Relaxed surfaces of PbSnP2O8 (P21/c)

Miller indices refer to the conventional cell with roughly a = 4.9 Å, b = 15.1 Å, c = 10.0 Å, beta = 116.8°. A slab's termination, or an adsorbate's site, needn't be the most stable one. Unless it was free, the lattice is the bulk crystal's, which may come from another functional.

A (010) slab with H2O added as an adsorbate (2 H, 33 O, 8 P, 4 Pb and 4 Sn atoms), relaxed in r2SCAN with the first 15 atoms held:
51
Lattice="4.8559 0 0 0.4376 8.8552 0 0 0 31.05" pbc="T T F"
O 3.623 6.352 6.429
P 3.902 7.461 7.413
O 0.564 7.738 7.44
O 3.057 8.766 7.375
Pb 3.696 4.605 8.111
O 3.443 6.887 8.821
Sn 1.753 8.313 8.94
O 1.602 4.837 9.012
O 4.675 0.782 9.454
O 2.348 0.333 10.416
P 1.222 5.409 10.373
O 1.133 6.962 10.353
P 3.726 1.019 10.642
O 4.642 4.901 10.608
O 3.414 2.532 10.71
O 2.129 5.052 11.551
O 4.242 0.484 11.96
Sn 3.738 3.933 12.148
O 0.605 3.011 12.654
Pb 1.426 8.024 12.812
O 4.386 5.469 13.344
O 2.856 2.898 13.667
P 1.351 2.616 13.92
O 1.142 1.125 14.234
O 4.096 7.711 14.287
P 3.916 6.214 14.606
O 2.421 5.884 14.837
O 0.899 3.371 15.18
Pb 3.837 0.807 15.673
O 4.672 5.833 15.87
Sn 1.539 4.898 16.397
O 1.072 8.387 16.488
O 3.101 3.688 16.992
O 2.053 6.38 17.677
P 1.622 7.847 17.787
O 0.576 4.035 17.938
O 2.918 8.673 18.065
P 4.048 3.453 18.165
O 4.236 1.925 18.352
O 0.633 7.973 18.966
O 3.495 4.114 19.462
Sn 3.637 0.413 19.598
O 2.161 1.858 20.269
H 4.056 3.872 20.31
O 2.786 8.446 21.057
O 4.885 0.757 21.17
P 1.562 0.886 21.369
O 4.473 3.533 21.685
H 4.438 2.564 21.775
Pb 1.975 3.784 21.833
O 1.804 1.592 22.691

A (010) slab with H2O added as an adsorbate (2 H, 33 O, 8 P, 4 Pb and 4 Sn atoms), relaxed in r2SCAN with the first 15 atoms held:
51
Lattice="4.8559 0 0 0.4376 8.8552 0 0 0 31.05" pbc="T T F"
O 3.623 6.352 6.429
P 3.902 7.461 7.413
O 0.564 7.738 7.44
O 3.057 8.766 7.375
Pb 3.696 4.605 8.111
O 3.443 6.887 8.821
Sn 1.753 8.313 8.94
O 1.602 4.837 9.012
O 4.675 0.782 9.454
O 2.348 0.333 10.416
P 1.222 5.409 10.373
O 1.133 6.962 10.353
P 3.726 1.019 10.642
O 4.642 4.901 10.608
O 3.414 2.532 10.71
O 2.126 5.05 11.553
O 4.24 0.49 11.962
Sn 3.737 3.932 12.147
O 0.599 3.009 12.664
Pb 1.414 8.036 12.824
O 4.368 5.469 13.35
O 2.855 2.89 13.658
P 1.351 2.624 13.929
O 1.136 1.136 14.262
O 4.123 7.724 14.278
P 3.932 6.233 14.612
O 2.433 5.948 14.882
O 0.921 3.4 15.18
Pb 3.812 0.834 15.687
O 4.695 5.844 15.868
Sn 1.557 4.922 16.406
O 0.936 8.334 16.537
O 3.194 3.807 16.955
O 1.881 6.365 17.819
O 0.682 3.888 17.921
P 1.455 7.853 17.872
O 2.748 8.685 18.116
P 4.077 3.463 18.159
O 4.09 1.914 18.274
O 0.447 8.013 19.024
O 3.684 4.139 19.465
Sn 3.441 0.507 19.625
O 1.949 2.02 20.201
Pb 1.796 4.306 20.568
O 4.657 1.008 21.124
O 2.546 8.658 21.059
P 1.326 1.117 21.374
H 4.038 3.23 22.342
O 3.186 3.667 22.476
O 1.513 1.764 22.701
H 2.597 2.901 22.77

A (010) slab (32 O, 8 P, 4 Pb and 4 Sn atoms), relaxed in r2SCAN with the first 15 atoms held:
48
Lattice="4.8559 0 0 0.4376 8.8552 0 0 0 31.05" pbc="T T F"
O 3.623 6.352 6.429
P 3.902 7.461 7.413
O 0.564 7.738 7.44
O 3.057 8.766 7.375
Pb 3.696 4.605 8.111
O 3.443 6.887 8.821
Sn 1.753 8.313 8.94
O 1.602 4.837 9.012
O 4.675 0.782 9.454
O 2.348 0.333 10.416
P 1.222 5.409 10.373
O 1.133 6.962 10.353
P 3.726 1.019 10.642
O 4.642 4.901 10.608
O 3.414 2.532 10.71
O 2.126 5.048 11.552
O 4.24 0.491 11.962
Sn 3.738 3.931 12.147
O 0.598 3.007 12.667
Pb 1.424 8.042 12.819
O 4.374 5.467 13.348
O 2.853 2.908 13.669
P 1.353 2.621 13.931
O 1.149 1.132 14.256
O 4.128 7.722 14.276
P 3.927 6.234 14.603
O 2.426 5.945 14.863
O 0.909 3.386 15.188
Pb 3.848 0.815 15.715
O 4.68 5.849 15.868
Sn 1.542 4.925 16.387
O 1.034 8.362 16.563
O 3.152 3.808 16.989
O 1.877 6.328 17.817
O 0.637 3.965 17.932
P 1.553 7.838 17.883
O 2.927 8.535 18.106
O 4.154 1.896 18.182
P 4.06 3.449 18.166
O 0.601 8.068 19.07
O 3.682 4.013 19.531
Sn 3.527 0.541 19.588
O 1.838 1.966 19.714
Pb 1.587 4.246 20.43
O 4.718 1.107 21.092
P 1.379 1.387 21.119
O 2.224 0.081 21.151
O 1.658 2.493 22.106

A (011) slab (64 O, 16 P, 8 Pb and 8 Sn atoms), relaxed in r2SCAN:
96
Lattice="4.8559 0 0 0.4376 17.2491 0 0 0 30.3845" pbc="T T F"
O 1.554 1.73 7.271
Pb 3.818 13.485 7.893
O 0.677 3.947 8.227
P 1.304 2.547 8.456
O 1.09 6.865 8.623
O 4.035 15.461 8.612
Pb 3.793 5.091 8.823
O 1.74 13.163 8.88
O 2.694 2.96 9.203
O 0.429 9.268 9.164
O 0.503 1.805 9.584
P 1.236 7.981 9.585
O 2.733 8.472 9.658
O 4.661 11.903 9.712
O 3.026 0.151 10.112
P 1.254 12.416 10.115
P 4.046 16.007 10.05
Sn 3.785 10.061 10.183
O 2.122 11.192 10.47
O 0.65 16.02 10.538
Sn 3.722 1.99 10.661
O 3.248 15.007 10.921
O 0.771 7.604 11.01
O 4.136 4.035 11.171
O 1.093 13.266 11.377
O 2.115 2.117 11.877
O 4.465 10.078 12.036
O 3.106 6.103 12.072
Sn 1.61 15.236 12.077
O 4.672 1.29 12.396
P 3.944 4.859 12.469
P 1.301 1.232 12.798
Sn 1.499 7.072 12.829
O 2.233 17.006 12.842
O 0.509 5.317 12.927
O 2.456 8.888 12.872
P 3.901 9.254 13.252
O 4.843 15.273 13.346
O 3.362 4.063 13.603
O 4.705 8.011 13.556
O 2.565 14.164 13.553
Pb 1.528 11.792 13.698
P 3.979 14.349 14.216
O 1.475 1.718 14.257
O 3.939 10.24 14.403
O 4.538 12.956 14.382
O 2.003 6.725 14.82
Pb 1.689 3.926 15.144
Pb 3.605 0.62 15.241
O 3.728 15.07 15.565
O 1.194 8.839 16.002
O 1.792 11.555 15.982
O 3.819 2.828 16.128
P 1.752 7.446 16.168
Pb 4.204 10.003 16.687
O 1.932 0.483 16.781
O 3.166 7.631 16.832
O 1.026 13.784 16.829
O 0.888 6.522 17.038
P 1.83 12.541 17.133
O 3.498 4.789 17.542
O 3.275 12.907 17.513
O 5.222 16.478 17.457
P 3.993 3.314 17.587
Sn 4.232 14.723 17.556
P 1.787 16.936 17.916
O 0.621 3.256 17.988
Sn 4.121 6.559 18.308
O 1.266 11.717 18.349
O 2.625 15.692 18.313
O 3.179 2.429 18.507
O 4.638 8.529 19.008
O 1.157 0.511 19.214
O 4.961 14.191 19.375
O 2.484 6.788 19.463
Sn 1.572 2.556 19.724
O 0.226 5.775 19.846
O 3.61 10.603 19.915
Sn 1.946 11.734 20.202
O 2.267 4.395 20.273
P 1.685 5.788 20.334
P 4.477 9.379 20.269
O 1.071 9.892 20.673
O 2.998 13.324 20.726
O 4.791 2.741 20.801
P 4.495 13.814 20.8
O 2.599 1.586 21.182
O 0.446 12.527 21.22
O 3.991 8.632 21.505
Pb 1.938 16.704 21.562
O 1.696 6.334 21.772
O 4.641 14.93 21.762
P 3.989 1.999 21.928
O 4.616 0.599 22.157
Pb 1.914 8.31 22.492
O 3.74 2.816 23.114

A (14-1) slab (128 O, 32 P, 16 Pb and 16 Sn atoms), relaxed in r2SCAN with the first 84 atoms held:
192
Lattice="8.866 0 0 -0.9588 24.4024 0 0 0 27.2561" pbc="T T F"
O 4.782 9.069 11.22
O 2.194 7.607 11.313
O 5.496 1.035 11.453
P 0.672 7.319 11.475
O 7.203 13.177 11.499
O 7.734 16.791 11.451
O 0.465 24.275 11.53
Sn 8.244 4.222 11.575
Pb 7.624 10.489 11.623
P 6.999 1.159 11.718
P 5.7 13.4 11.688
Sn 4.216 16.308 11.663
P 2.682 19.25 11.681
Pb 4.357 22.411 11.836
O 4.5 6.346 11.944
O 1.161 19.018 11.916
O 4.726 3.89 11.984
O 0.57 21.852 12.071
O 7.337 2.55 12.243
O 3.181 20.512 12.33
O 6.747 5.384 12.398
O 3.407 18.057 12.37
Pb 3.55 1.991 12.478
P 5.225 5.153 12.633
P 2.207 11.003 12.626
P 0.908 23.243 12.596
Sn 3.691 8.094 12.652
Pb 0.283 13.913 12.691
Sn -0.337 20.18 12.739
O 7.442 0.128 12.784
O 0.704 11.225 12.815
P 7.235 17.083 12.839
O 0.173 7.611 12.863
O 2.411 23.367 12.861
O 5.713 16.796 13.001
O 3.125 15.333 13.094
O 5.363 13.538 13.168
O 2.649 9.703 13.34
O 2.9 12.204 13.304
O 7.438 18.542 13.302
O 6.973 21.369 13.322
O 0.187 4.443 13.448
O 7.96 16.104 13.808
O 5.497 10.844 13.917
O 0.215 23.58 13.934
O 0.709 2.005 13.955
O 5.247 8.342 13.952
O 2.784 7.008 14.088
O 5.022 5.213 14.162
O 2.433 3.751 14.255
P 0.912 3.463 14.417
O 7.443 9.321 14.441
O 7.974 12.935 14.393
O 4.777 21.582 14.395
Sn 8.484 0.366 14.517
O 0.705 20.419 14.473
Pb 7.863 6.634 14.565
P 5.94 9.544 14.63
Sn 4.456 12.453 14.605
P 2.922 15.394 14.623
P 6.28 21.706 14.66
Pb 4.597 18.556 14.778
O 4.965 0.035 14.926
O 4.74 2.49 14.886
O 1.4 15.162 14.858
O 0.81 17.997 15.013
O 6.618 23.097 15.185
O 6.986 1.528 15.34
O 3.647 14.201 15.312
O 3.421 16.656 15.272
Pb 2.831 22.538 15.42
P 1.147 19.388 15.538
P 5.465 1.297 15.575
Sn 3.931 4.238 15.594
P 2.447 7.147 15.568
Pb 0.523 10.057 15.633
Sn -0.097 16.324 15.681
O 6.723 20.674 15.726
O 0.413 3.756 15.805
O 0.943 7.37 15.757
P 7.475 13.227 15.781
O 2.651 19.511 15.803
O 5.953 12.94 15.943
O 3.365 11.478 16.036
O 7.563 4.676 7.272
O -0.357 12.112 7.37
O 2.774 23.819 7.578
O -0.03 9.62 7.834
O 4.655 18.266 7.958
O 5.443 15.82 8.204
P 0.268 11.123 8.337
O 3.037 21.37 8.334
O 1.786 11.249 8.428
O 6.401 20.565 8.436
P 6.882 4.928 8.54
O 5.352 4.75 8.586
O 7.031 17.725 8.648
O 1.971 3.697 8.678
Pb 7.569 13.776 8.723
P 5.595 17.19 8.745
P 2.484 22.822 8.67
Sn 7.851 8.223 8.804
O 3.139 13.804 8.766
Pb 4.862 1.085 8.949
O 1.034 1.337 8.927
Sn 4.339 19.938 8.934
O 7.062 6.503 8.999
O 4.319 7.887 8.997
O 0.941 22.73 8.982
O 4.248 10.413 9.062
O 0.765 14.906 9.097
O 6.378 9.351 9.403
Pb 3.543 5.638 9.504
P 1.735 2.58 9.631
P 4.826 9.121 9.666
O -0.385 11.382 9.711
Sn 3.198 11.976 9.738
P 2.127 14.532 9.713
Pb 0.066 17.695 9.727
O 7.42 4.122 9.769
Sn -0.449 24.033 9.812
P 6.792 20.954 9.866
O 3.232 23.331 9.929
O 7.124 22.465 9.966
O 3.107 1.984 10.136
O 2.869 19.217 10.144
O 5.109 17.427 10.223
O 7.701 0.748 10.389
O 2.669 15.824 10.356
O -0.028 8.368 10.517
O 7.825 20.108 10.635
O 5.386 20.667 10.558
O 1.938 13.392 10.768
O 0.984 2.996 10.939
O 4.944 12.286 10.927
O 0.401 5.908 10.96
O 5.324 14.739 11.025
O 2.512 10.775 11.157
O 5.635 9.772 16.099
O 2.823 5.808 16.232
O 3.203 8.261 16.329
O 7.746 14.638 16.297
O 7.163 17.551 16.317
O 6.209 7.155 16.488
O 0.322 0.439 16.621
O 8.175 12.178 16.739
O 1.803 24.282 16.698
O 5.478 4.723 16.9
O 0.446 19.799 16.867
O 3.038 3.119 17.033
O 5.277 1.33 17.112
O 5.04 18.562 17.12
O 3.956 21.618 17.327
O 0.065 22.484 17.29
Sn 7.637 20.916 17.444
P 0.396 23.995 17.39
Pb 8.08 2.852 17.529
P 6.02 6.015 17.543
Sn 4.948 8.571 17.519
O -0.334 9.164 17.545
O 0.727 16.425 17.487
P 3.32 11.426 17.59
P 6.412 17.966 17.625
Pb 4.604 14.909 17.752
O 1.769 11.195 17.853
O 7.382 5.641 18.159
O 3.899 10.134 18.194
Sn 3.808 0.608 18.322
O 3.828 12.66 18.26
O 1.085 14.043 18.257
O 7.113 19.209 18.329
Pb 3.285 19.462 18.308
O 6.247 22.219 18.274
P 2.552 3.356 18.511
O 5.008 6.742 18.49
Pb 0.578 6.77 18.533
Sn 0.296 12.324 18.452
O 1.116 2.821 18.608
O 6.176 16.85 18.578
P 4.704 22.127 18.586
P 1.264 15.619 18.716
O 2.795 15.797 18.67
O 6.361 9.297 18.828
O 0.787 24.384 18.82
P 7.879 9.424 18.919
O 4.151 23.579 18.922
O 2.704 4.727 19.052
O 3.492 2.281 19.298
O 8.177 10.927 19.422
O 4.414 21.13 19.678
O 8.503 8.435 19.886
O 0.584 15.871 19.984

A (12-1) slab (96 O, 24 P, 12 Pb and 12 Sn atoms), relaxed in r2SCAN with the first 56 atoms held:
144
Lattice="8.866 0 0 -0.4794 17.6977 0 0 0 27.6868" pbc="T T F"
Pb 3.311 17.024 11.456
O 0.427 1.961 11.555
Pb 0.763 7.983 11.75
O 3.605 9.456 11.657
Pb 8.103 4.398 11.881
O 5.261 2.925 11.973
O 8.439 10.42 12.075
Pb 5.076 13.055 12.174
O 5.842 7.788 12.324
O 7.202 15.368 12.364
O 2.673 1.577 12.547
O 1.289 12.606 12.582
P 1.627 14.092 12.614
P 2.686 5.216 12.656
P 1.151 1.359 12.795
O 1.183 5.489 12.76
O 3.13 14.297 12.823
O 0.469 17.528 12.844
O 3.379 6.575 12.896
P 3.401 10.022 13.079
O 3.901 11.428 13.271
O 1.88 9.881 13.378
O 4.979 0.597 13.561
Sn 4.171 2.482 13.647
O 8.453 7.626 13.68
O 3.129 4.227 13.761
Sn 0.382 11.251 13.768
O 0.934 14.855 13.764
O 5.977 5.496 13.926
O 7.692 12.566 13.923
Sn 8.244 16.17 13.919
O 0.652 2.097 14.007
Sn 4.935 7.241 14.04
O 4.126 9.126 14.126
O 6.747 17.539 14.309
O 4.726 15.993 14.415
P 5.225 17.399 14.607
O 5.727 3.148 14.791
O 8.157 9.893 14.843
O 7.923 4.234 14.926
P 7.954 8.363 14.892
O 5.496 13.124 14.864
P 6.419 4.507 15.031
O 6.433 8.146 15.14
P 6.999 13.328 15.072
O 7.337 14.815 15.105
O 1.424 12.053 15.323
O 3.263 1.935 15.363
Pb 3.55 14.366 15.513
O 0.187 17 15.612
O 3.844 6.798 15.714
Pb 1.003 5.324 15.806
Pb 8.343 1.74 15.937
O 5.501 0.267 16.029
O -0.187 7.762 16.131
Pb 5.316 10.397 16.231
O 2.513 8.073 6.767
O 1.99 16.593 7.002
O 0.171 4.684 7.498
Pb 0.754 9.448 7.527
Pb 4.015 15.524 7.645
O 2.303 11.148 7.683
O 3.42 13.404 8
P 3.116 7.965 8.141
O 4.215 9.082 8.275
O 0.624 14.972 8.261
O 3.811 6.612 8.435
P 1.359 16.357 8.357
O 0.528 2.413 8.563
P 0.815 4.017 8.633
O 2.402 4.069 8.562
P 2.819 12.17 8.664
O 0.403 17.397 8.946
O 2.019 8.296 9.19
O 2.583 16.164 9.323
O 4.959 3.364 9.477
Sn 3.839 4.983 9.555
O 8.268 10.175 9.589
O 3.925 11.598 9.648
O 1.655 12.561 9.628
Sn 8.622 1.177 9.842
Sn 0.189 13.873 9.847
O 6.029 8.225 9.939
O 7.368 14.985 9.887
O 0.434 4.487 10.042
Sn 4.752 9.775 10.037
O 4.803 1.003 10.321
O 6.981 2.287 10.261
P 5.453 2.349 10.531
O 5.377 5.882 10.661
O 7.901 12.477 10.664
P 7.76 10.929 10.765
O 5.228 15.723 10.849
O 7.164 17.354 10.768
O 7.703 6.707 11.033
P 6.231 7.117 10.991
O 6.204 10.815 10.985
P 6.735 15.892 10.961
O 3.011 4.615 11.302
O 1.157 14.781 11.317
O 6.095 5.108 16.385
O 7.469 12.639 16.37
P 2.874 2.606 16.696
O 1.403 3.016 16.654
P 1.891 11.529 16.726
O 2.422 16.606 16.701
O 3.399 11.697 16.838
O 1.462 10.066 16.919
P 0.866 16.491 16.922
O 3.728 3.841 17.026
O 0.725 14.944 17.023
P 3.653 7.374 17.156
O 2.124 7.436 17.426
O 4.303 8.72 17.366
O 8.672 5.235 17.644
O 3.076 1.498 17.748
Sn 3.874 17.646 17.65
Sn 0.483 8.546 17.845
O 1.258 12.436 17.799
Sn 8.437 13.548 17.839
O 4.702 15.822 18.039
Sn 5.266 4.74 18.132
O 6.972 14.86 18.058
O 0.358 17.246 18.098
O 4.146 6.359 18.21
O 6.043 11.256 18.364
O 7.087 1.427 18.497
O 8.223 10.023 18.741
P 5.807 15.25 19.022
O 6.703 5.654 19.125
P 8.291 5.706 19.054
O 8.578 7.31 19.123
O 5.295 3.111 19.252
P 7.268 11.064 19.329
O 4.89 0.641 19.412
O 8.002 12.448 19.426
P 5.989 1.758 19.546
O 5.207 14.017 19.687
Pb 4.611 11.896 20.042
O 6.323 16.273 20.003
Pb 8.351 0.275 20.16
O 0.069 5.039 20.189
O 6.637 10.828 20.685
O 6.593 1.65 20.92

A (010) slab (64 O, 16 P, 8 Pb and 8 Sn atoms), relaxed in r2SCAN with the first 56 atoms held:
96
Lattice="4.8559 0 0 0.4376 8.8552 0 0 0 45.8526" pbc="T T F"
O 4.434 5.514 14.611
O 2.855 2.992 14.95
P 1.368 2.622 15.171
O 1.232 1.124 15.456
O 4.062 7.731 15.593
P 3.925 6.233 15.879
O 2.439 5.864 16.1
O 0.859 3.341 16.439
Pb 3.858 0.813 16.988
O 4.695 5.857 17.14
Sn 1.527 4.866 17.623
O 1.189 8.405 17.748
O 3.114 3.695 18.17
O 2.025 6.34 18.983
P 1.774 7.876 19.029
O 0.527 4.105 19.246
O 3.174 8.533 19.205
P 3.983 3.449 19.422
O 4.234 1.913 19.469
O 0.905 8.123 20.281
O 3.398 3.977 20.704
Sn 3.736 0.438 20.828
O 2.048 1.43 21.311
Pb 1.649 5.241 21.463
O 3.506 7.768 22.013
O 4.648 1.436 22.351
P 1.278 1.806 22.572
O 1.415 3.304 22.858
O 3.879 5.551 22.995
P 4.015 7.05 23.28
O 0.646 7.419 23.502
O 1.788 1.087 23.84
Pb 3.645 3.614 24.389
O 3.245 7.425 24.541
Sn 1.557 8.417 25.025
O 1.895 4.878 25.149
O 4.388 0.733 25.571
P 1.311 5.406 26.43
O 1.06 6.942 26.384
O 2.119 0.322 26.648
O 4.766 4.75 26.606
P 3.52 0.979 26.824
O 3.269 2.515 26.87
O 2.179 5.16 27.683
O 4.105 0.45 28.105
Sn 3.767 3.99 28.229
O 0.599 2.998 28.713
Pb 1.436 8.042 28.865
O 4.434 5.514 29.414
O 2.855 2.992 29.752
P 1.368 2.622 29.974
O 1.232 1.124 30.259
O 4.062 7.731 30.396
P 3.925 6.233 30.682
O 2.439 5.864 30.903
O 0.859 3.341 31.241
O 3.625 6.414 7.694
P 3.904 7.515 8.688
O 0.566 7.795 8.713
O 3.058 8.82 8.661
Pb 3.711 4.653 9.36
O 3.449 6.929 10.09
Sn 1.753 8.356 10.221
O 1.621 4.867 10.267
O 4.67 0.81 10.751
P 1.239 5.434 11.63
O 1.135 6.985 11.613
O 2.346 0.348 11.716
P 3.724 1.04 11.944
O 4.662 4.914 11.861
O 3.407 2.549 12.013
O 2.146 5.083 12.809
O 4.24 0.496 13.258
Sn 3.76 3.974 13.42
O 0.608 3.015 13.913
Pb 1.45 8.039 14.076
Pb 3.844 0.816 31.776
O 4.685 5.84 31.94
Sn 1.534 4.881 32.433
O 1.053 8.359 32.595
O 3.147 3.772 33.043
O 1.887 6.306 33.84
P 1.569 7.815 33.908
O 0.632 3.941 33.991
O 2.947 8.507 34.137
O 4.159 1.87 34.24
P 4.054 3.421 34.223
O 0.624 8.046 35.102
Sn 3.54 0.5 35.632
O 3.673 3.988 35.585
O 1.845 1.926 35.762
Pb 1.582 4.202 36.493
O 4.728 1.06 37.14
O 2.236 0.035 37.191
P 1.389 1.341 37.164
O 1.669 2.441 38.158

A (010) slab (32 O, 8 P, 4 Pb and 4 Sn atoms), relaxed in r2SCAN+rVV10:
48
Lattice="4.8169 0 0 0.4874 8.8395 0 0 0 30.8526" pbc="T T F"
O 4.339 6.92 7.64
O 4.877 4.495 8.582
O 2.528 5.547 8.64
P 4.047 5.811 8.619
Pb 4.24 8.67 9.312
O 4.503 6.375 10.031
Sn 1.36 4.952 10.146
O 1.511 8.418 10.207
O 2.852 3.626 10.648
O 0.341 4.099 11.647
O 2.006 6.298 11.551
P 1.901 7.848 11.566
O 3.335 8.374 11.78
O 4.111 1.883 11.905
P 3.784 3.393 11.852
O 1.007 8.195 12.757
O 3.252 3.907 13.168
Sn 3.734 0.492 13.333
O 2.012 1.43 13.814
Pb 1.637 5.238 13.987
O 3.546 7.8 14.513
O 4.595 1.505 14.868
P 1.283 1.808 15.096
O 1.475 3.296 15.423
O 3.829 5.543 15.43
P 4.021 7.031 15.757
O 0.709 7.335 15.985
O 1.758 1.04 16.339
Pb 3.667 3.601 16.865
O 3.292 7.41 17.039
Sn 1.57 8.348 17.52
O 2.052 4.932 17.684
O 4.297 0.644 18.096
O 1.193 6.956 18.947
P 1.52 5.446 19.001
O 1.97 0.465 19.072
O 4.963 4.741 19.206
P 3.403 0.992 19.286
O 3.299 2.542 19.301
O 2.452 5.214 20.204
O 3.793 0.422 20.645
Sn 3.944 3.888 20.707
O 0.801 2.465 20.821
Pb 1.064 0.169 21.54
P 1.257 3.029 22.233
O 2.776 3.292 22.213
O 0.427 4.345 22.27
O 0.965 1.919 23.213

A (011) slab (64 O, 16 P, 8 Pb and 8 Sn atoms), relaxed in r2SCAN+rVV10:
96
Lattice="4.8169 0 0 0.4874 17.0844 0 0 0 30.3396" pbc="T T F"
O 1.59 1.658 7.275
Pb 3.827 13.333 7.883
O 0.637 3.869 8.176
P 1.291 2.49 8.439
O 1.105 6.757 8.615
O 4.053 15.303 8.605
Pb 3.764 5.055 8.828
O 1.763 13.042 8.894
O 0.464 9.172 9.14
O 2.652 2.947 9.213
O 0.487 1.74 9.56
P 1.251 7.878 9.573
O 2.753 8.347 9.662
O 4.638 11.792 9.711
P 4.06 15.84 10.045
O 2.959 0.135 10.12
P 1.269 12.296 10.126
Sn 3.788 9.945 10.188
O 2.123 11.065 10.485
O 0.705 15.881 10.526
Sn 3.684 1.963 10.651
O 3.284 14.825 10.92
O 0.762 7.512 10.994
O 4.16 3.982 11.155
O 1.103 13.139 11.391
O 2.075 2.131 11.863
O 3.127 6.045 12.041
O 4.502 9.995 12.028
Sn 1.649 15.099 12.073
O 4.613 1.255 12.392
P 3.95 4.795 12.456
P 1.283 1.236 12.792
Sn 1.525 7.005 12.806
O 2.47 8.824 12.807
O 2.294 16.855 12.843
O 0.549 5.247 12.938
P 3.907 9.178 13.234
O 4.85 15.154 13.345
O 3.351 4.003 13.582
O 4.695 7.929 13.555
O 2.587 14.02 13.551
Pb 1.577 11.674 13.672
O 1.443 1.729 14.248
P 3.994 14.228 14.221
O 3.917 10.164 14.382
O 4.562 12.844 14.412
O 2.068 6.688 14.784
Pb 1.675 3.926 15.144
Pb 3.629 0.647 15.195
O 3.724 14.97 15.555
O 1.23 8.814 15.927
O 1.875 11.494 15.957
O 3.861 2.844 16.091
P 1.798 7.43 16.119
Pb 4.215 9.984 16.667
O 1.953 0.57 16.758
O 3.205 7.638 16.789
O 1.097 13.729 16.785
O 0.942 6.504 16.995
P 1.885 12.481 17.106
O 5.242 16.411 17.401
P 4.021 3.337 17.547
O 3.498 4.803 17.497
O 3.322 12.834 17.533
Sn 4.267 14.653 17.534
O 0.691 3.318 17.948
P 1.842 16.863 17.883
Sn 4.142 6.559 18.267
O 1.289 11.663 18.312
O 2.665 15.613 18.299
O 3.23 2.442 18.477
O 4.689 8.519 18.949
O 1.144 0.592 19.184
O 5.03 14.146 19.346
O 2.508 6.833 19.419
Sn 1.621 2.611 19.689
O 0.27 5.777 19.814
O 3.668 10.593 19.854
O 2.345 4.438 20.219
P 4.522 9.362 20.214
Sn 2.003 11.713 20.152
P 1.731 5.818 20.295
O 1.154 9.866 20.628
O 3.039 13.311 20.678
O 4.817 2.834 20.779
P 4.541 13.78 20.767
O 2.652 1.626 21.127
O 0.511 12.486 21.2
O 4.029 8.616 21.446
Pb 2.027 16.603 21.511
O 1.739 6.355 21.735
O 4.687 14.901 21.725
P 4.013 2.084 21.9
O 4.667 0.705 22.164
Pb 1.965 8.325 22.456
O 3.715 2.915 23.064
